Relaxed structures: Pca21 ZrO2(110) on Pm-3m BaSnO3(110)

2 cells of ZrO2(110) on 3 of BaSnO3(110), with [1-10] along [1-11]; the film is strained by −0.7% and −2.3% in the plane and +1.3% along its normal. The learned potential PET-MAD placed the film on the substrate, for up to three pairs of terminations. DFT then relaxed up to 6 Å on each side of the interface, with the rest of the substrate held and the rest of the film rigid, and the same atoms of each slab alone.

The strained slab of Pca21 ZrO2(110) alone (80 O and 40 Zr atoms), relaxed in r2SCAN+rVV10:
120
Lattice="4.1233 5.8312 0 -8.2465 5.8312 0 0 0 32" pbc="T T F"
O 1.151 5.49 6.851
O -2.972 8.405 6.851
O -2.035 3.603 7.733
O -6.158 6.519 7.733
Zr 1.882 7.239 7.654
Zr -2.242 10.154 7.654
O -0.047 2.139 7.776
Zr -0.048 4.189 7.802
O -4.17 5.054 7.776
Zr -4.171 7.104 7.802
O -0.031 7.689 7.956
O -4.154 10.605 7.956
O -0.885 5.29 9.31
O -5.008 8.206 9.31
O 1.225 3.87 9.421
Zr -2.937 4.568 9.405
O 2.19 6.418 9.391
O -2.898 6.785 9.421
Zr -7.06 7.484 9.405
O -1.933 9.334 9.391
Zr -0.885 7.438 9.72
Zr -5.009 10.353 9.72
O -3.38 2.816 10.303
O -7.503 5.732 10.303
O -0.495 2.514 10.604
O -4.618 5.43 10.604
Zr 0.064 4.449 11.228
Zr -4.059 7.365 11.228
Zr -2.045 1.483 11.373
Zr -6.168 4.398 11.373
O -2.018 4.714 11.54
O 0.011 6.553 11.482
O -6.141 7.63 11.54
O -4.112 9.469 11.482
O 2.143 5.191 11.581
O -1.981 8.107 11.581
O -2.876 2.463 13.025
O -6.999 5.378 13.025
O -0.756 1.113 13.135
O 0.325 3.634 13.055
O -4.88 4.028 13.135
O -3.798 6.55 13.055
Zr -0.76 7.653 13.258
Zr -4.884 10.569 13.258
Zr -2.878 4.636 13.389
Zr -7.001 7.552 13.389
O -1.208 5.806 13.936
O -5.331 8.722 13.936
O 1.697 5.539 14.364
O -2.426 8.455 14.364
Zr -1.88 1.673 14.908
Zr -6.003 4.589 14.908
Zr 0.104 4.501 15.041
Zr -4.019 7.416 15.041
O -1.977 3.766 15.163
O -6.1 6.682 15.163
O 0.132 7.734 15.244
O -3.992 10.649 15.244
O 0.166 2.397 15.275
O -3.957 5.313 15.275
O -0.731 5.495 16.725
O -4.855 8.411 16.725
O 1.388 4.145 16.836
O 2.469 6.667 16.756
O -2.735 7.061 16.836
O -1.654 9.583 16.756
Zr -2.739 4.854 16.958
Zr -6.862 7.77 16.958
Zr -0.734 7.669 17.09
Zr -4.857 10.585 17.09
O -3.187 3.007 17.637
O -7.31 5.923 17.637
O -0.281 2.741 18.064
O -4.405 5.656 18.064
Zr 0.265 4.706 18.609
Zr -3.859 7.622 18.609
Zr -1.875 1.702 18.741
Zr -5.998 4.618 18.741
O -1.847 4.935 18.945
O 0.167 6.799 18.864
O -5.97 7.851 18.945
O -3.956 9.714 18.864
O 2.31 5.43 18.975
O -1.813 8.345 18.975
O -2.714 2.698 20.419
O -6.837 5.614 20.419
O -0.587 1.342 20.519
O 0.483 3.867 20.461
O -4.71 4.257 20.519
O -3.64 6.782 20.461
Zr 3.512 4.967 20.622
Zr -0.611 7.882 20.622
Zr -2.706 4.912 20.766
Zr -6.83 7.828 20.766
O -1.056 6.075 21.385
O -5.179 8.991 21.385
O 1.816 5.777 21.712
O -2.307 8.693 21.712
Zr -1.715 1.891 22.278
Zr -5.838 4.807 22.278
O -1.772 4.008 22.567
Zr 0.303 4.779 22.598
O -5.896 6.924 22.567
Zr -3.82 7.694 22.598
O 0.27 8.074 22.61
O -3.853 10.989 22.61
O 0.304 2.608 22.688
O -3.819 5.524 22.688
O 2.469 6.85 24.058
O -1.654 9.765 24.058
Zr -2.492 5.095 24.186
O -0.565 5.779 24.23
Zr -6.615 8.01 24.186
O -4.688 8.694 24.23
O 1.518 4.251 24.269
Zr 3.507 5.187 24.337
O -2.605 7.167 24.269
Zr -0.616 8.102 24.337
O -3.31 3.537 25.145
O -7.433 6.453 25.145

The interface (21 Ba, 143 O, 21 Sn and 40 Zr atoms), relaxed in r2SCAN+rVV10:
225
Lattice="4.1233 5.8312 0 -8.2465 5.8312 0 0 0 51.84" pbc="T T F"
O -6.184 4.471 6.775
O -2.061 4.47 6.775
O 2.063 4.471 6.775
Ba -4.122 5.684 7.783
Ba 0.001 5.684 7.783
Ba -4.122 11.515 7.783
O 0.001 2.621 7.927
O -4.122 8.452 7.927
O 0.001 8.452 7.927
Sn -2.06 2.974 8.024
Sn 2.063 2.974 8.024
Sn -2.06 8.805 8.024
O -6.185 7.136 9.222
O -2.061 7.136 9.222
O 2.062 7.136 9.222
O -2.065 4.23 9.595
O 2.058 4.23 9.595
O -2.065 10.061 9.595
O -0.001 0.017 10.854
Ba -0.002 2.889 10.905
Sn -6.185 5.826 10.858
O -4.124 5.848 10.854
Sn -2.062 5.826 10.858
O -0.001 5.848 10.854
Sn 2.061 5.826 10.858
Ba -4.126 8.72 10.905
Ba -0.003 8.72 10.905
O -2.062 1.458 12.327
O -6.185 4.373 12.327
O -2.062 4.373 12.327
O 2.062 4.373 12.327
O -6.185 7.289 12.327
O -2.062 7.289 12.327
Ba 0 0 13.785
O -4.123 2.916 13.785
Sn -2.062 2.916 13.785
O 0 2.916 13.785
Sn 2.062 2.916 13.785
Ba -4.123 5.831 13.785
Ba 0 5.831 13.785
O -4.123 8.747 13.785
Sn -2.062 8.747 13.785
O -2.062 1.458 15.242
O -6.185 4.373 15.242
O -2.062 4.373 15.242
O 2.062 4.373 15.242
O -6.185 7.289 15.242
O -2.062 7.289 15.242
O 0 0 16.7
Ba -4.123 2.916 16.7
Ba 0 2.916 16.7
Sn -6.185 5.831 16.7
O -4.123 5.831 16.7
Sn -2.062 5.831 16.7
O 0 5.831 16.7
Sn 2.062 5.831 16.7
Ba -4.123 8.747 16.7
O -2.062 1.458 18.158
O -6.185 4.373 18.158
O -2.062 4.373 18.158
O 2.062 4.373 18.158
O -6.185 7.289 18.158
O -2.062 7.289 18.158
Ba 0 0 19.616
O -4.123 2.916 19.616
Sn -2.062 2.916 19.616
O 0 2.916 19.616
Sn 2.062 2.916 19.616
Ba -4.123 5.831 19.616
Ba 0 5.831 19.616
O -4.123 8.747 19.616
Sn -2.062 8.747 19.616
O -2.062 1.458 21.074
O -6.185 4.373 21.074
O -2.062 4.373 21.074
O 2.062 4.373 21.074
O -6.185 7.289 21.074
O -2.062 7.289 21.074
Ba -0.006 8.713 22.443
Ba -0.018 2.879 22.536
Sn -6.199 5.835 22.526
O -4.135 5.848 22.519
Sn -2.033 5.837 22.51
O 0.009 5.856 22.512
Ba -4.122 8.78 22.499
O -4.118 11.642 22.529
Sn 2.056 5.802 22.605
O -2.126 7.351 23.838
O 1.904 4.169 23.892
O -6.164 4.375 23.896
O -1.947 4.387 24.049
O -1.91 1.384 24.098
O -6.308 7.24 24.29
O 0.005 8.424 25.06
Ba -4 6.025 25.253
O -4.066 8.777 25.296
Sn -1.964 8.794 25.345
Sn -2.247 2.958 25.478
Ba -0.093 5.811 25.614
Sn -6.058 8.794 25.599
Ba -3.902 11.5 25.687
O -0.461 2.455 26.207
O 2.077 4.729 26.469
O -5.66 4.501 26.61
O -1.985 7.245 26.609
O -2.772 4.288 26.948
O -6.464 8.16 27.628
O 1.103 6.714 28.066
Zr -4.386 4.677 28.207
O -3.498 9.423 28.179
Zr -0.259 2.11 28.319
O -4.141 6.71 28.254
O -0.178 4.23 28.367
Zr 1.804 4.86 28.473
Zr -2.449 7.8 28.472
O 3.64 5.927 28.639
O -0.635 8.706 28.91
O -5.978 5.53 29.389
O -1.781 2.698 29.525
Zr -5.405 7.497 29.819
Zr 0.673 7.493 29.986
Zr -3.492 10.398 29.983
O 2.675 3.841 30.124
Zr -1.273 4.66 30.072
O -1.454 6.715 30.092
O 0.773 1.957 30.172
O -3.362 4.78 30.182
O 0.77 5.466 30.363
O -3.437 8.285 30.386
O -5.191 6.706 31.706
O -0.159 8.453 31.715
O -4.281 11.389 31.7
O -0.95 3.785 31.808
O -2.149 10.028 31.85
O 2.002 7.138 31.879
Zr -4.279 4.79 32.049
Zr 1.976 4.904 31.983
Zr -2.152 7.821 31.966
Zr -0.112 1.858 32.089
O 1.554 3.033 32.632
O -2.559 5.923 32.565
O 0.318 5.695 33.063
O -3.805 8.611 33.063
Zr 0.865 7.66 33.608
Zr -3.259 10.576 33.608
Zr -1.275 4.657 33.74
Zr -5.398 7.572 33.74
O -3.356 3.922 33.862
O 2.876 4.974 33.944
O -7.479 6.837 33.862
O -1.247 7.889 33.944
O -1.213 2.553 33.974
O -5.336 5.468 33.974
O -2.11 5.651 35.425
O -6.234 8.567 35.425
O 0.009 4.301 35.535
O 1.09 6.823 35.455
O -4.114 7.217 35.535
O -3.033 9.738 35.455
Zr 0.005 2.095 35.658
Zr -4.118 5.01 35.658
Zr 2.011 4.909 35.789
Zr -2.113 7.825 35.789
O 3.681 6.079 36.336
O -0.443 8.994 36.336
O -1.66 2.897 36.764
O -5.784 5.812 36.764
Zr -1.114 4.862 37.308
Zr -5.237 7.777 37.308
Zr 0.869 7.689 37.441
Zr -3.254 10.605 37.441
O 0.897 2.175 37.645
O -3.226 5.091 37.645
O -1.212 6.955 37.563
O -5.335 9.87 37.563
O 0.931 5.585 37.675
O -3.192 8.501 37.675
O 0.034 8.684 39.125
O -4.089 11.6 39.125
O -1.97 1.503 39.236
O -0.889 4.024 39.156
O -6.093 4.418 39.236
O -5.012 6.94 39.156
Zr 2.15 5.127 39.358
Zr -1.974 8.043 39.358
Zr 0.032 2.111 39.49
Zr -4.091 5.026 39.49
O 1.702 3.28 40.037
O -2.421 6.196 40.037
O 0.493 5.93 40.466
O -3.63 8.845 40.466
Zr 1.021 7.927 40.951
Zr -3.103 10.842 40.951
Zr -1.106 4.858 41.097
Zr -5.229 7.773 41.097
O -3.183 4.166 41.241
O -7.306 7.081 41.241
O 3.041 5.176 41.34
O -1.082 8.092 41.34
O -1.062 2.773 41.395
O -5.185 5.688 41.395
O -1.914 5.874 42.804
O 1.351 7.071 42.817
O -6.037 8.789 42.804
O -2.772 9.986 42.817
O 0.154 4.492 42.903
O -3.969 7.408 42.903
Zr 0.204 2.317 43.201
Zr 2.162 5.11 43.23
Zr -3.919 5.232 43.201
Zr -1.961 8.025 43.23
O -0.222 0.401 43.614
O -4.346 3.316 43.614
O -1.33 2.998 44.523
O -5.453 5.913 44.523
Zr -0.981 5.154 44.565
Zr 0.992 7.81 44.612
Zr -5.104 8.069 44.565
Zr -3.131 10.726 44.612
O -1.006 7.189 44.859
O -5.13 10.104 44.859
O 1.216 2.187 45
O -2.908 5.103 45
O 1.059 5.848 45.053
O -3.065 8.763 45.053

The strained slab of Pca21 ZrO2(110) alone (80 O and 40 Zr atoms), relaxed in r2SCAN+rVV10:
120
Lattice="4.1233 5.8312 0 -8.2465 5.8312 0 0 0 30.24" pbc="T T F"
O -2.334 5.422 6.619
O -6.458 8.338 6.619
O 1.204 6.515 6.676
O -2.92 9.431 6.676
O -0.155 4.027 6.809
O -4.278 6.943 6.809
Zr -0.092 1.922 7.044
Zr -4.215 4.838 7.044
Zr 1.772 4.678 7.095
Zr -2.352 7.594 7.095
O 3.7 5.711 7.153
O -0.423 8.627 7.153
O -1.731 2.628 8.059
O -5.854 5.544 8.059
Zr -1.266 4.643 8.431
Zr -5.39 7.558 8.431
Zr 0.721 7.425 8.475
Zr -3.402 10.34 8.475
O 0.736 1.828 8.845
O -3.387 4.744 8.845
O -1.354 6.74 8.758
O -5.477 9.656 8.758
O 0.779 5.323 8.862
O -3.344 8.238 8.862
O -1.029 3.794 10.33
O -5.153 6.71 10.33
O -0.13 8.455 10.274
O -4.253 11.37 10.274
O 1.978 7.082 10.428
O -2.146 9.998 10.428
Zr 2.009 4.892 10.565
Zr -2.114 7.808 10.565
Zr -0.169 1.867 10.709
Zr -4.292 4.783 10.709
O 1.535 3.029 11.2
O -2.589 5.944 11.2
O 0.313 5.685 11.632
O -3.81 8.601 11.632
Zr 0.86 7.651 12.177
Zr -3.264 10.566 12.177
Zr -1.28 4.647 12.309
Zr -5.404 7.562 12.309
O -3.361 3.912 12.432
O -7.484 6.828 12.432
O -1.218 2.543 12.544
O 2.871 4.964 12.513
O -5.342 5.459 12.544
O -1.253 7.88 12.513
O -2.116 5.641 13.994
O 1.085 6.813 14.025
O -6.239 8.557 13.994
O -3.038 9.729 14.025
O 0.004 4.291 14.105
O -4.119 7.207 14.105
Zr 0 2.085 14.227
Zr -4.123 5 14.227
Zr 2.005 4.899 14.358
Zr -2.118 7.815 14.358
O 3.675 6.069 14.905
O -0.448 8.985 14.905
O -1.666 2.887 15.333
O -5.789 5.802 15.333
Zr -1.119 4.852 15.878
Zr -5.243 7.768 15.878
Zr 0.864 7.679 16.01
Zr -3.259 10.595 16.01
O -1.217 6.945 16.132
O -5.34 9.86 16.132
O 0.892 2.166 16.214
O -3.231 5.081 16.214
O 0.926 5.576 16.244
O -3.197 8.491 16.244
O -0.894 4.014 17.725
O -5.017 6.93 17.725
O 0.029 8.674 17.695
O -4.094 11.59 17.695
O -1.975 1.493 17.805
O -6.098 4.409 17.805
Zr 2.144 5.118 17.928
Zr -1.979 8.033 17.928
Zr 0.027 2.101 18.059
Zr -4.097 5.016 18.059
O 1.697 3.271 18.606
O -2.427 6.186 18.606
O 0.488 5.92 19.036
O -3.635 8.836 19.036
Zr 1.015 7.917 19.52
Zr -3.108 10.832 19.52
Zr -1.111 4.848 19.667
Zr -5.234 7.763 19.667
O -3.188 4.156 19.811
O -7.311 7.071 19.811
O 3.036 5.166 19.909
O -1.087 8.082 19.909
O -1.067 2.763 19.965
O -5.191 5.678 19.965
O -1.919 5.864 21.374
O 1.346 7.061 21.387
O -6.043 8.779 21.374
O -2.777 9.976 21.387
O 0.149 4.483 21.473
O -3.974 7.398 21.473
Zr 0.199 2.307 21.771
Zr 2.157 5.1 21.8
Zr -3.924 5.223 21.771
Zr -1.967 8.015 21.8
O -0.228 0.391 22.184
O -4.351 3.306 22.184
O -1.335 2.988 23.093
Zr -0.986 5.144 23.135
O -5.458 5.903 23.093
Zr -5.109 8.06 23.135
Zr 0.987 7.8 23.181
Zr -3.136 10.716 23.181
O -1.011 7.179 23.429
O -5.135 10.095 23.429
O 1.211 2.177 23.57
O -2.913 5.093 23.57
O 1.054 5.838 23.623
O -3.07 8.754 23.623
